Sr2Li2HfSe5 (C2/m)

Sr2Li2HfSe5 was derived from Sr2Cu2HfSe5 (C2/m; itself a constructed crystal) by replacing Cu by Li.

How was it computed?
Structure relaxed by PBEsol in our DFT code. Relaxed separately: the hybrid HSE06 (our DFT code), the machine-learned potential PET-MAD-S 1.6 and r2SCAN (our DFT code).

Computing times, on virtual CPUs of a shared AMD EPYC server
Method | k-points | One run
PBEsol (our DFT code) | 7×7×7 | 2.1 min on 1 CPU
r2SCAN (our DFT code) | 7×7×7 | 68 s on 2 CPUs
HSE06 (our DFT code) | 4×4×4 | 2.2 min on 2 CPUs
Hartree-Fock (VASP) | 4×4×4 | not given
HSE06 (VASP) | 4×4×4 | not given
PET-MAD-S 1.6 | n/a | under 1 s on 1 CPU
One run is the wall time to compute the 10-atom cell from scratch, at fixed geometry with those k-points, plus any analysis of its bands, orbitals and charges, which differs between methods. Semilocal runs correct the energies, forces and stresses of HSE06 (our DFT code) for a coarse k-mesh, and a single run's time leaves them out.

The HSE06 k-mesh is coarse, which can put its gap about 0.1 eV off.

Where are the atoms?
The crystal is monoclinic (C2/m). Its primitive cell in extended XYZ format, in Å:
10
Lattice="0 -4.0145 0 -6.8081 2.0072 0.3738 -2.056 2.0072 -8.5261" pbc="T T T"
Li -6.437 0 -2.64
Li -2.427 0 -5.513
Se -4.432 0 -4.076
Se -7.889 0 -5.712
Se -0.975 0 -2.441
Se -3.778 0 -7.871
Se -5.086 0 -0.281
Sr -3.276 -2.007 -2.12
Sr -5.589 2.007 -6.032
Hf 0 0 0

Sr has 7 Se at 3.03 to 3.27 Å; Li has 4 Se at 2.47 to 2.72 Å; Hf has 6 Se at 2.63 to 2.72 Å.

What does the calculation predict?
Property | PBEsol | HSE06 | PET-MAD-S 1.6 | r2SCAN
Band gap (eV) | 0.50 | 1.52 | n/a | 1.05
Formation energy (eV/atom) | −1.594 | −1.766 | −1.834 | −1.832
Volume per atom (Å³) | 23.61 | 24.49 | 24.53 | 24.51
Bulk modulus (GPa) | 43 | n/a | 41 | 43
Harmonic-mean electron mass (m_e) | 0.385 | 0.423 | n/a | 0.448
Harmonic-mean hole mass (m_e) | 0.43 | 0.47 | n/a | 0.50

In PBEsol the gap is indirect; the valence edge is mainly Se p; the conduction edge is mainly Hf d. Hartree-Fock typically makes a semiconductor's gap 5.9 eV too wide. Hartree-Fock in the program VASP disagrees on the band gap, giving 7.11 eV.

What is known of its stability?
At 0 K, PBEsol finds no imaginary vibration at the zone centre.